Relaxed surfaces of AgBiO2 (Pca21)

Miller indices refer to the conventional cell with roughly a = 5.7 Å, b = 8.1 Å, c = 5.7 Å. A slab's termination, or an adsorbate's site, needn't be the most stable one. Unless it was free, the lattice is the bulk crystal's, which may come from another functional.

A (110) slab (12 Ag, 12 Bi and 24 O atoms), relaxed in r2SCAN+rVV10:
48
Lattice="5.5543 0 0 0 9.9843 0 0 0 29.7437" pbc="T T F"
Ag 4.441 6.984 8.379
O 3.681 8.959 8.819
Bi 1.929 0.305 8.877
O 0.858 8.567 9.299
Ag 5.414 3.288 9.411
O 5.344 5.347 9.42
O 0.079 1.265 9.845
Bi 1.813 6.399 9.841
Bi 4.72 9.11 10.664
O 2.766 0.601 10.846
Ag 2.69 2.735 10.836
O 2.493 4.745 11.122
O 3.498 7.24 11.168
O 0.673 7.056 11.535
Bi 4.569 5.47 11.794
Ag 5.55 1.988 11.867
Ag 2.741 0.922 13.004
Bi 1.808 7.464 13.471
O 3.502 6.017 13.683
O 5.477 2.483 13.899
O 0.702 5.727 13.969
Ag 5.505 0.359 14.145
Bi 1.833 3.769 14.245
O 5.513 8.336 14.685
O 2.736 1.649 15.058
Bi 4.61 6.215 15.498
Ag 2.728 9.626 15.598
O 3.48 4.257 15.775
O 2.7 7.502 15.845
O 0.724 3.967 16.061
Bi 4.586 2.52 16.273
Ag 5.518 9.063 16.739
Ag 2.773 7.997 17.876
Bi 1.792 4.514 17.95
O 3.451 2.928 18.209
O 0.72 2.744 18.576
O 5.271 5.239 18.622
Ag 5.467 7.25 18.907
O 5.544 9.384 18.897
Bi 1.943 0.874 19.079
Bi 4.59 3.585 19.902
O 2.856 8.72 19.899
O 2.567 4.637 20.323
Ag 2.637 6.696 20.333
O 3.635 1.417 20.444
O 0.904 1.025 20.925
Bi 4.706 9.679 20.867
Ag 1.664 3 21.365

A (001) slab (8 Ag, 8 Bi and 16 O atoms), relaxed in r2SCAN+rVV10 with the first 10 atoms held:
32
Lattice="5.5932 0 0 0 8.2706 0 0 0 24.8178" pbc="T T F"
Bi 0.216 2.864 11.14
Bi 3.012 5.407 11.14
Ag 3.719 0.129 12.034
O 2.216 1.59 11.996
O 5.013 6.68 11.996
Ag 0.923 8.141 12.034
O 1.256 4.118 12.784
O 4.053 4.152 12.784
Bi 2.581 2.864 13.917
Bi 5.377 5.407 13.917
O 0.258 3.569 7.361
O 3.054 4.701 7.361
Bi 2.078 2.979 8.054
Bi 4.874 5.292 8.054
Ag 4.623 0.089 9.347
Ag 1.826 8.182 9.347
O 0.498 1.508 9.378
O 3.294 6.762 9.378
O 1.734 3.904 10.023
O 4.531 4.366 10.023
Ag 4.29 0.05 14.838
Ag 1.494 8.221 14.838
O 0.113 1.653 14.854
O 2.909 6.618 14.854
O 1.369 4.074 15.557
O 4.166 4.197 15.557
Bi 0.117 2.783 16.636
Bi 2.914 5.488 16.636
Ag 3.277 0.206 17.511
O 1.714 1.526 17.469
O 4.51 6.745 17.469
Ag 0.48 8.064 17.511

A (011) slab (12 Ag, 12 Bi and 24 O atoms), relaxed in r2SCAN+rVV10 with the first 16 atoms held:
48
Lattice="5.5932 0 0 0 9.9626 0 0 0 27.7609" pbc="T T F"
O 0.58 4.354 11.841
Ag 4.67 3.162 12.687
Bi 0.216 6.482 12.726
Ag 1.874 2.947 12.831
O 1.256 8.44 13.391
O 4.053 8.468 13.372
Bi 5.377 0.179 13.614
O 3.377 1.713 13.614
O 2.216 5.902 14.146
Ag 3.719 4.71 14.992
Bi 2.581 8.03 15.031
Ag 0.923 4.495 15.136
O 1.54 0.026 15.697
O 4.337 0.054 15.678
Bi 3.012 1.727 15.919
O 5.013 3.261 15.92
O 0.055 1.751 7.835
Bi 0.741 3.782 7.851
Ag 4.261 0.289 8.313
Ag 1.486 0.303 8.4
O 1.929 5.721 8.578
O 4.897 4.982 8.978
O 2.88 8.85 8.995
Bi 0.222 6.992 9.149
O 1.981 3.153 9.447
Bi 2.914 5.087 10.332
Ag 3.346 1.787 10.505
Ag 0.54 1.799 10.582
O 4.299 7.025 10.845
O 1.418 6.86 10.944
O 4.779 0.229 11.263
Bi 3.04 8.766 11.285
O 0.544 7.428 16.323
Ag 4.629 6.202 17.273
Ag 1.795 6.1 17.416
Bi 0.243 9.547 17.388
O 1.23 1.516 17.993
O 4.037 1.56 18.001
O 3.196 4.824 18.241
Bi 5.542 3.248 18.425
O 2 8.994 18.854
Ag 3.538 7.747 19.428
Bi 2.697 1.349 19.662
Ag 0.755 7.5 19.732
O 1.583 3.161 19.977
O 4.293 3.03 20.238
O 4.801 6.249 20.192
Bi 3.101 4.754 20.381

A (120) slab (16 Ag, 16 Bi and 32 O atoms), relaxed in r2SCAN+rVV10:
64
Lattice="5.5543 0 0 0 13.9118 0 0 0 27.6833" pbc="T T F"
O 3.39 2.131 7.404
Ag 2.666 3.981 7.816
Bi 1.968 8.225 8.054
O 3.263 10.141 8.097
O 0.611 10.161 8.128
Ag 5.388 2.882 8.158
O 2.535 5.932 8.426
Bi 1.843 11.82 8.485
Ag 2.908 1.563 9.322
Bi 4.448 6.139 9.486
O 3.498 8.063 9.59
O 5.548 12.454 9.607
O 0.627 7.984 9.717
Bi 4.669 9.982 9.688
Ag 0.073 0.648 9.846
O 5.437 2.685 10.527
O 2.607 11.345 10.465
Ag 2.604 13.359 11.151
Bi 1.727 3.704 11.262
O 3.43 5.888 11.325
O 2.617 1.485 11.492
O 0.568 5.719 11.468
Bi 1.704 7.49 11.708
Ag 5.395 12.453 11.736
Ag 2.664 10.905 12.559
Bi 4.591 1.874 12.67
O 3.435 3.664 12.954
O 5.445 8.036 12.961
O 0.613 3.501 13.096
Bi 4.559 5.532 13.14
Ag 5.468 10.098 13.247
O 5.367 12.162 13.821
O 2.59 6.667 13.862
Ag 2.691 8.731 14.436
Bi 1.781 13.297 14.543
O 3.391 1.416 14.587
O 0.658 1.253 14.729
O 2.668 10.792 14.722
Bi 1.814 3.043 15.013
Ag 5.442 7.924 15.125
Ag 2.618 6.376 15.947
Bi 4.481 11.339 15.976
O 5.394 3.432 16.191
O 3.345 13.109 16.215
Bi 4.504 1.212 16.422
O 0.653 12.941 16.358
Ag 5.381 5.47 16.533
O 2.66 2.232 17.156
O 5.384 7.483 17.218
Ag 2.85 4.269 17.837
Bi 1.892 8.847 17.995
O 3.404 10.844 17.967
O 2.771 6.375 18.076
O 0.721 10.766 18.093
Bi 1.671 12.69 18.197
Ag 0.131 3.354 18.362
Bi 4.621 7.009 19.199
O 5.313 12.897 19.258
Ag 2.61 2.034 19.525
O 0.486 8.688 19.587
O 3.388 8.668 19.556
Bi 4.745 10.603 19.629
Ag 5.444 0.936 19.868
O 0.613 2.785 20.279
